Relaxed structures: Pm-3m SrTiO3(110) on R-3 CaPtF6(01-12)

4 cells of SrTiO3(110) on 3 of CaPtF6(01-12), with [1-10] along [01-1-1]; the film is strained by +4.7% and −2.6% in the plane and −0.4% along its normal. The learned potential PET-MAD placed the film on the substrate, for up to three pairs of terminations. DFT then relaxed up to 6 Å on each side of the interface, with the rest of the substrate held and the rest of the film rigid, and the same atoms of each slab alone.

The strained slab of Pm-3m SrTiO3(110) alone (84 O, 28 Sr and 28 Ti atoms), relaxed in r2SCAN+rVV10:
140
Lattice="0 5.7775 0 -15.2027 0 0 0 0 32" pbc="T T F"
O -13.549 0.18 6.669
O -9.748 0.18 6.669
O -5.948 0.18 6.669
O -2.147 0.18 6.669
O -11.649 3.984 7.52
O -7.848 3.984 7.521
O -4.048 3.983 7.52
O -0.247 3.984 7.522
Ti -13.549 4.532 7.655
Ti -9.748 4.532 7.655
Ti -5.948 4.532 7.655
Ti -2.147 4.532 7.655
Sr -11.649 1.44 7.75
Sr -7.848 1.441 7.75
Sr -4.047 1.44 7.75
Sr -0.247 1.44 7.75
O -13.549 2.517 9.029
O -9.749 2.517 9.03
O -5.948 2.517 9.03
O -2.147 2.517 9.029
O -13.548 5.425 9.227
O -9.75 5.425 9.227
O -5.947 5.425 9.227
O -2.149 5.424 9.227
O -11.649 1.165 10.485
O -7.848 1.164 10.483
O -4.048 1.165 10.485
O -0.247 1.164 10.483
Ti -13.549 1.358 10.485
Ti -9.749 1.358 10.485
Ti -5.948 1.358 10.485
Ti -2.147 1.358 10.485
Sr -11.649 4.236 10.518
Sr -7.849 4.237 10.518
Sr -4.048 4.236 10.518
Sr -0.247 4.237 10.518
O -13.55 2.698 11.831
O -9.748 2.698 11.831
O -5.949 2.698 11.831
O -2.147 2.698 11.831
O -13.55 5.562 11.906
O -9.749 5.562 11.906
O -5.948 5.562 11.906
O -2.147 5.562 11.906
Sr -11.649 1.279 13.246
Sr -7.849 1.279 13.246
Sr -4.048 1.279 13.246
Sr -0.247 1.279 13.246
Ti -13.55 4.168 13.246
O -11.649 4.168 13.246
Ti -9.749 4.168 13.246
O -7.849 4.168 13.246
Ti -5.948 4.168 13.246
O -4.048 4.168 13.246
Ti -2.148 4.168 13.246
O -0.247 4.168 13.246
O -13.55 2.723 14.62
O -9.749 2.723 14.62
O -5.948 2.723 14.62
O -2.148 2.723 14.62
O -13.55 5.612 14.62
O -9.749 5.612 14.62
O -5.948 5.612 14.62
O -2.148 5.612 14.62
Ti -13.55 1.279 15.995
O -11.649 1.279 15.995
Ti -9.749 1.279 15.995
O -7.849 1.279 15.995
Ti -5.948 1.279 15.995
O -4.048 1.279 15.995
Ti -2.148 1.279 15.995
O -0.247 1.279 15.995
Sr -11.649 4.168 15.995
Sr -7.849 4.168 15.995
Sr -4.048 4.168 15.995
Sr -0.247 4.168 15.995
O -13.55 2.723 17.369
O -9.749 2.723 17.369
O -5.948 2.723 17.369
O -2.148 2.723 17.369
O -13.55 5.612 17.369
O -9.749 5.612 17.369
O -5.948 5.612 17.369
O -2.148 5.612 17.369
Sr -11.649 1.279 18.744
Sr -7.849 1.279 18.744
Sr -4.048 1.279 18.744
Sr -0.247 1.279 18.744
Ti -13.55 4.168 18.744
O -11.649 4.168 18.744
Ti -9.749 4.168 18.744
O -7.849 4.168 18.744
Ti -5.948 4.168 18.744
O -4.048 4.168 18.744
Ti -2.148 4.168 18.744
O -0.247 4.168 18.744
O -13.55 2.723 20.118
O -9.749 2.723 20.118
O -5.948 2.723 20.118
O -2.148 2.723 20.118
O -13.55 5.612 20.118
O -9.749 5.612 20.118
O -5.948 5.612 20.118
O -2.148 5.612 20.118
O -11.648 1.224 21.507
O -7.848 1.224 21.507
O -4.047 1.224 21.507
O -0.247 1.224 21.507
Ti -13.551 1.404 21.499
Ti -9.75 1.404 21.499
Ti -5.949 1.404 21.499
Ti -2.149 1.404 21.499
Sr -11.649 4.287 21.482
Sr -7.849 4.287 21.482
Sr -4.048 4.287 21.482
Sr -0.247 4.287 21.482
O -13.55 5.49 22.788
O -9.749 5.49 22.788
O -5.948 5.49 22.788
O -2.147 5.49 22.788
O -13.549 2.585 22.938
O -9.748 2.585 22.938
O -5.948 2.585 22.938
O -2.147 2.585 22.938
Sr -11.649 1.51 24.225
Sr -7.848 1.51 24.225
Sr -4.047 1.51 24.225
Sr -0.247 1.51 24.225
Ti -13.549 4.608 24.363
Ti -9.748 4.608 24.363
Ti -5.947 4.608 24.363
Ti -2.147 4.608 24.363
O -11.648 4.043 24.501
O -7.848 4.043 24.501
O -4.047 4.043 24.501
O -0.246 4.043 24.501
O -13.547 0.262 25.341
O -9.747 0.262 25.341
O -5.946 0.262 25.341
O -2.145 0.262 25.341
